Relaxed surfaces of InAsCd2S2 (Pmn21)

Miller indices refer to the conventional cell with roughly a = 4.2 Å, b = 12.7 Å, c = 6.0 Å. A slab's termination, or an adsorbate's site, needn't be the most stable one. Unless it was free, the lattice is the bulk crystal's, which may come from another functional.

A (010) slab (2 As, 4 Cd, 2 In and 4 S atoms), relaxed in r2SCAN with the first 4 atoms held:
12
Lattice="4.2241 0 0 0 5.9583 0 0 0 24.9446" pbc="T T F"
S 0 1.444 11.3
Cd 2.112 2.94 11.344
As 2.112 4.549 13.406
In 0 0.11 13.481
S 0 1.338 7.104
Cd 2.112 2.487 7.653
S 2.112 4.418 9.242
Cd 0 5.863 9.186
As 0 1.6 15.636
In 2.112 3.117 15.618
Cd 0 5.595 17.305
S 2.112 4.35 17.82

A (010) slab (2 As, 4 Cd, 2 In and 4 S atoms), relaxed in r2SCAN:
12
Lattice="4.2241 0 0 0 5.9583 0 0 0 24.9819" pbc="T T F"
S 2.112 4.403 7.071
Cd 0 5.524 7.699
Cd 2.112 3.018 9.197
S 0 1.522 9.297
As 2.112 4.611 11.318
In 0 0.181 11.5
In 2.112 3.16 13.482
As 0 1.632 13.664
S 2.112 4.501 15.685
Cd 0 0.039 15.785
Cd 2.112 2.544 17.283
S 0 1.424 17.911

A (100) slab (6 As, 12 Cd, 6 In and 12 S atoms), relaxed in r2SCAN:
36
Lattice="5.9583 0 0 0 12.5926 0 0 0 24.9402" pbc="T T F"
As 4.705 11.553 6.769
S 4.345 7.332 7.145
S 4.386 3.212 7.156
In 3.382 0.99 7.625
Cd 3.294 9.56 7.631
Cd 3.166 5.284 7.803
In 5.938 11.538 9.108
Cd 5.847 3.193 9.25
Cd 5.759 7.384 9.209
As 1.46 1.106 9.334
S 1.377 9.411 9.314
S 1.289 5.311 9.434
As 4.49 11.487 11.323
S 4.337 3.213 11.397
S 4.293 7.31 11.354
In 2.988 1.033 11.477
Cd 2.778 5.259 11.533
Cd 2.857 9.442 11.461
Cd 5.758 7.334 13.408
Cd 5.836 3.151 13.479
S 1.358 9.38 13.543
In 0.009 11.559 13.463
As 1.511 1.106 13.618
S 1.314 5.282 13.587
S 4.269 7.282 15.507
S 4.356 3.181 15.627
As 4.439 11.487 15.606
Cd 2.78 5.209 15.731
Cd 2.868 9.399 15.691
In 2.959 1.054 15.832
Cd 0.186 7.309 17.137
Cd 0.315 3.033 17.309
In 0.403 11.603 17.315
S 1.366 5.261 17.795
S 1.407 9.38 17.785
As 1.726 1.04 18.171

A (132) slab (10 As, 20 Cd, 10 In and 20 S atoms), relaxed in r2SCAN with the first 12 atoms held:
60
Lattice="10.3379 0 0 0.0178 14.5574 0 0 0 22.9971" pbc="T T F"
Cd 6.816 5.213 11.41
S 0.819 7.563 11.417
Cd 3.373 7.624 11.402
S 7.736 9.952 11.431
S 7.727 2.81 11.51
Cd 10.316 2.77 11.493
S 4.263 5.23 11.471
Cd 10.324 9.987 11.457
As 4.365 12.333 11.523
In 3.507 0.249 11.579
As 0.905 0.326 11.595
In 6.967 12.386 11.582
As 0.841 0.127 7.014
As 7.686 2.606 7.004
S 7.583 9.935 7.134
S 4.218 5.177 7.191
S 0.715 7.559 7.174
S 4.227 12.417 7.167
In 10.138 2.414 7.726
Cd 6.647 4.856 7.71
Cd 3.103 7.293 7.715
Cd 9.957 9.704 7.714
Cd 6.654 12.156 7.743
In 3.287 0.056 7.809
In 7.024 1.566 9.333
Cd 3.432 4.045 9.302
Cd 10.237 6.421 9.276
S 4.243 8.829 9.333
Cd 6.796 8.832 9.265
S 0.839 11.207 9.332
Cd 3.424 11.245 9.313
S 0.828 4.015 9.377
S 7.691 6.451 9.374
In 0.13 13.674 9.379
As 4.404 1.615 9.517
As 7.86 13.634 9.463
S 0.879 4.036 13.524
S 7.754 6.42 13.455
S 4.36 8.797 13.481
S 4.306 1.566 13.618
Cd 3.438 3.989 13.586
Cd 10.297 6.405 13.554
As 0.96 11.154 13.6
Cd 6.891 1.526 13.668
Cd 6.965 8.863 13.708
In 0.046 13.598 13.731
In 3.581 11.228 13.801
As 7.777 13.607 13.763
Cd 10.092 2.466 15.126
Cd 6.66 4.904 15.109
Cd 3.227 7.266 15.102
In 10.046 9.691 15.291
Cd 3.363 14.452 15.305
In 6.695 11.974 15.481
S 0.872 0.333 15.715
S 7.724 2.771 15.722
S 4.271 5.119 15.695
S 0.826 7.502 15.689
As 7.645 9.655 16.152
As 4.206 12.172 16.165

A (130) slab (8 As, 16 Cd, 8 In and 16 S atoms), relaxed in r2SCAN:
48
Lattice="5.9583 0 0 0 17.865 0 0 0 26.3017" pbc="T T F"
In 0.107 2.314 8.192
As 4.33 0.545 8.439
As 1.827 4.076 8.448
Cd 5.881 8.179 8.54
Cd 5.871 14.05 8.51
S 4.232 6.543 8.749
S 4.232 12.393 8.699
S 1.59 15.686 8.654
S 1.57 9.821 8.773
In 3.036 2.294 10.055
Cd 0.011 5.138 10.123
In 0.076 17.196 10.116
Cd 2.889 8.149 10.239
Cd 5.843 11.099 10.244
Cd 2.95 14.067 10.206
As 4.589 15.574 11.594
As 1.561 0.828 11.657
S 4.419 3.738 11.66
S 1.346 6.714 11.69
S 4.399 9.594 11.711
S 1.415 12.604 11.678
Cd 5.911 2.254 13.15
Cd 2.873 5.23 13.076
In 3.065 17.094 13.074
Cd 5.852 8.14 13.225
Cd 2.932 11.116 13.152
In 0.086 14.142 13.228
S 4.394 0.767 14.624
S 1.419 3.776 14.591
S 4.325 6.657 14.612
S 1.44 9.632 14.642
As 4.54 12.542 14.645
As 1.61 15.662 14.708
Cd 2.863 2.271 16.058
Cd 5.868 5.222 16.063
Cd 5.929 17.169 16.095
Cd 2.991 8.233 16.179
In 0.056 11.076 16.247
In 3.055 14.04 16.186
S 4.549 3.55 17.529
S 1.253 0.977 17.603
S 1.253 6.828 17.552
S 4.569 15.55 17.648
Cd 2.902 5.191 17.762
Cd 2.892 17.186 17.791
As 4.806 9.294 17.853
As 1.351 12.826 17.863
In 3.086 11.056 18.11
